Relaxed structures: R-3m Al4C3(0001) on Fm-3m ThO2(111)

4 cells of Al4C3(0001) on 3 of ThO2(111), with [11-20] along [1-21]; the film is strained by +2.8% and +2.8% in the plane and −0.6% along its normal. The learned potential PET-MAD placed the film on the substrate, for up to three pairs of terminations. DFT then relaxed up to 6 Å on each side of the interface, with the rest of the substrate held and the rest of the film rigid, and the same atoms of each slab alone.

The interface (48 Al, 36 C, 36 O and 18 Th atoms), relaxed in r2SCAN+rVV10:
138
Lattice="0 6.8458 0 -5.9287 -3.4229 0 0 0 56" pbc="T T F"
O -3.957 0.001 6.759
O -0.005 0.001 6.759
O -1.981 3.424 6.759
Th -3.955 -2.283 7.495
Th -1.979 1.14 7.495
Th -0.003 4.563 7.495
O -1.977 -1.138 8.335
O -3.954 2.284 8.335
O -0.001 2.284 8.335
O -3.952 -2.282 9.846
O -1.976 1.141 9.846
O 0 4.563 9.846
Th -1.978 -1.141 10.664
Th -3.955 2.282 10.664
Th -0.002 2.282 10.664
O -3.952 0 11.481
O 0 0 11.481
O -1.976 3.423 11.481
O -1.976 -1.141 13.094
O -3.952 2.282 13.094
O 0 2.282 13.094
Th -3.952 0 13.901
Th 0 0 13.901
Th -1.976 3.423 13.901
O -3.952 -2.282 14.708
O -1.976 1.141 14.708
O 0 4.564 14.708
O -3.952 0 16.321
O 0 0 16.321
O -1.976 3.423 16.321
Th -3.952 -2.282 17.128
Th -1.976 1.141 17.128
Th 0 4.564 17.128
O -1.976 -1.141 17.935
O -3.952 2.282 17.935
O 0 2.282 17.935
O -1.973 1.138 19.536
O -5.924 1.142 19.555
O -3.954 4.56 19.554
Th -3.941 2.281 20.352
Th -0.002 2.29 20.358
Th -1.976 5.693 20.355
O -3.91 -0.007 21.179
O -0.042 0.013 21.182
O -1.968 3.403 21.157
O -3.948 2.399 22.691
O -0.006 2.372 22.743
O -1.939 5.541 22.806
Th -0.02 0.006 23.537
Th -3.918 -0.028 23.582
Th -2.008 3.355 23.564
O -1.999 1.109 24.006
O -4.137 -2.262 24.421
O -5.584 1.233 24.471
Al -4.627 -2.2 26.308
Al -5.046 1.267 26.33
C -3.874 -0.377 26.659
Al -1.895 -0.437 26.669
C -0.739 1.191 26.727
C -3.859 2.856 26.749
Al -1.885 2.841 26.815
C -1.051 4.633 26.834
Al -3.925 -0.425 28.607
Al -0.744 1.175 28.676
Al -3.921 2.892 28.668
Al -0.92 4.649 28.737
C -1.862 2.896 29.642
C -4.815 -2.201 29.681
C -1.871 -0.476 29.662
C -4.866 1.213 29.687
Al -2.823 1.211 30.638
Al -2.899 4.657 30.639
Al -5.828 -0.497 30.657
Al -5.829 2.91 30.666
C -5.824 -0.499 32.562
C -2.859 1.212 32.562
C -5.824 2.924 32.562
C -2.859 4.635 32.562
Al -4.835 -2.211 32.886
Al -1.871 -0.499 32.886
Al -4.835 1.212 32.886
Al -1.871 2.923 32.886
Al -5.823 -0.501 34.694
Al -2.859 1.21 34.694
Al -5.823 2.922 34.694
Al -2.859 4.633 34.694
C -4.835 -2.213 35.017
C -1.871 -0.501 35.017
C -4.835 1.21 35.017
C -1.871 2.922 35.017
Al -4.836 -2.212 36.931
Al -1.872 -0.5 36.931
Al -4.836 1.211 36.931
Al -1.872 2.923 36.931
C -5.823 -0.5 37.913
C -2.859 1.211 37.913
C -5.823 2.923 37.913
C -2.859 4.634 37.913
Al -3.846 -0.5 38.897
Al -0.882 1.211 38.897
Al -3.846 2.923 38.897
Al -0.882 4.634 38.897
C -3.848 -0.499 40.81
C -0.883 1.212 40.81
C -3.848 2.924 40.81
C -0.883 4.635 40.81
Al -5.823 -0.5 41.134
Al -2.859 1.212 41.134
Al -5.823 2.923 41.134
Al -2.859 4.635 41.134
Al -3.847 -0.501 42.942
Al -0.883 1.21 42.942
Al -3.847 2.922 42.942
Al -0.883 4.633 42.942
C -5.824 -0.501 43.265
C -2.859 1.21 43.265
C -5.824 2.922 43.265
C -2.859 4.633 43.265
Al -5.824 -0.505 45.176
Al -2.859 1.207 45.176
Al -5.824 2.918 45.176
Al -2.859 4.63 45.176
C -3.848 -0.502 46.147
C -0.883 1.209 46.147
C -3.848 2.92 46.147
C -0.883 4.632 46.147
Al -4.833 -2.214 47.135
Al -1.869 -0.503 47.135
Al -4.833 1.209 47.135
Al -1.869 2.92 47.135
C -4.839 -2.213 49.075
C -1.874 -0.501 49.075
C -4.839 1.21 49.075
C -1.874 2.921 49.075
Al -3.85 -0.501 49.271
Al -0.886 1.21 49.271
Al -3.85 2.921 49.271
Al -0.886 4.633 49.271

The strained slab of R-3m Al4C3(0001) alone (48 Al and 36 C atoms), relaxed in r2SCAN+rVV10:
84
Lattice="0 6.8458 0 -5.9287 -3.4229 0 0 0 35.84" pbc="T T F"
Al -4.827 -2.22 6.551
Al -1.863 -0.509 6.55
Al -4.827 1.203 6.551
Al -1.863 2.914 6.552
C -3.839 -0.509 6.743
C -0.875 1.202 6.743
C -3.839 2.914 6.743
C -0.875 4.625 6.743
Al -3.839 -0.509 8.682
Al -0.875 1.203 8.682
Al -3.838 2.914 8.682
Al -0.875 4.625 8.682
C -4.827 -2.22 9.677
C -1.863 -0.508 9.677
C -4.827 1.203 9.677
C -1.863 2.915 9.679
Al -5.815 -0.508 10.66
Al -2.851 1.203 10.66
Al -5.816 2.915 10.66
Al -2.851 4.627 10.66
C -5.816 -0.507 12.571
C -2.852 1.205 12.571
C -5.816 2.916 12.571
C -2.852 4.628 12.571
Al -4.827 -2.218 12.895
Al -1.863 -0.507 12.895
Al -4.827 1.204 12.895
Al -1.863 2.916 12.895
Al -5.816 -0.508 14.704
Al -2.851 1.203 14.704
Al -5.816 2.915 14.704
Al -2.851 4.626 14.704
C -4.828 -2.22 15.027
C -1.863 -0.509 15.027
C -4.828 1.203 15.027
C -1.863 2.914 15.027
Al -4.828 -2.219 16.94
Al -1.864 -0.508 16.94
Al -4.828 1.204 16.94
Al -1.864 2.915 16.94
C -5.815 -0.508 17.923
C -2.851 1.204 17.923
C -5.815 2.915 17.923
C -2.851 4.627 17.923
Al -3.838 -0.508 18.906
Al -0.874 1.204 18.906
Al -3.838 2.915 18.906
Al -0.874 4.627 18.906
C -3.84 -0.507 20.819
C -0.875 1.205 20.819
C -3.84 2.916 20.819
C -0.875 4.628 20.819
Al -5.815 -0.507 21.143
Al -2.851 1.204 21.143
Al -5.815 2.916 21.143
Al -2.851 4.627 21.143
Al -3.839 -0.508 22.951
Al -0.875 1.203 22.951
Al -3.839 2.915 22.951
Al -0.875 4.626 22.951
C -5.816 -0.509 23.275
C -2.851 1.203 23.275
C -5.816 2.914 23.275
C -2.851 4.626 23.275
Al -5.816 -0.512 25.185
Al -2.852 1.199 25.185
Al -5.816 2.911 25.185
Al -2.852 4.622 25.185
C -3.84 -0.51 26.157
C -0.875 1.202 26.157
C -3.84 2.913 26.157
C -0.875 4.625 26.157
Al -4.826 -2.222 27.144
Al -1.861 -0.51 27.144
Al -4.826 1.201 27.144
Al -1.861 2.913 27.144
C -4.831 -2.22 29.084
C -1.866 -0.509 29.084
C -4.831 1.202 29.084
C -1.866 2.914 29.084
Al -3.842 -0.509 29.28
Al -0.878 1.203 29.28
Al -3.842 2.914 29.28
Al -0.878 4.626 29.28
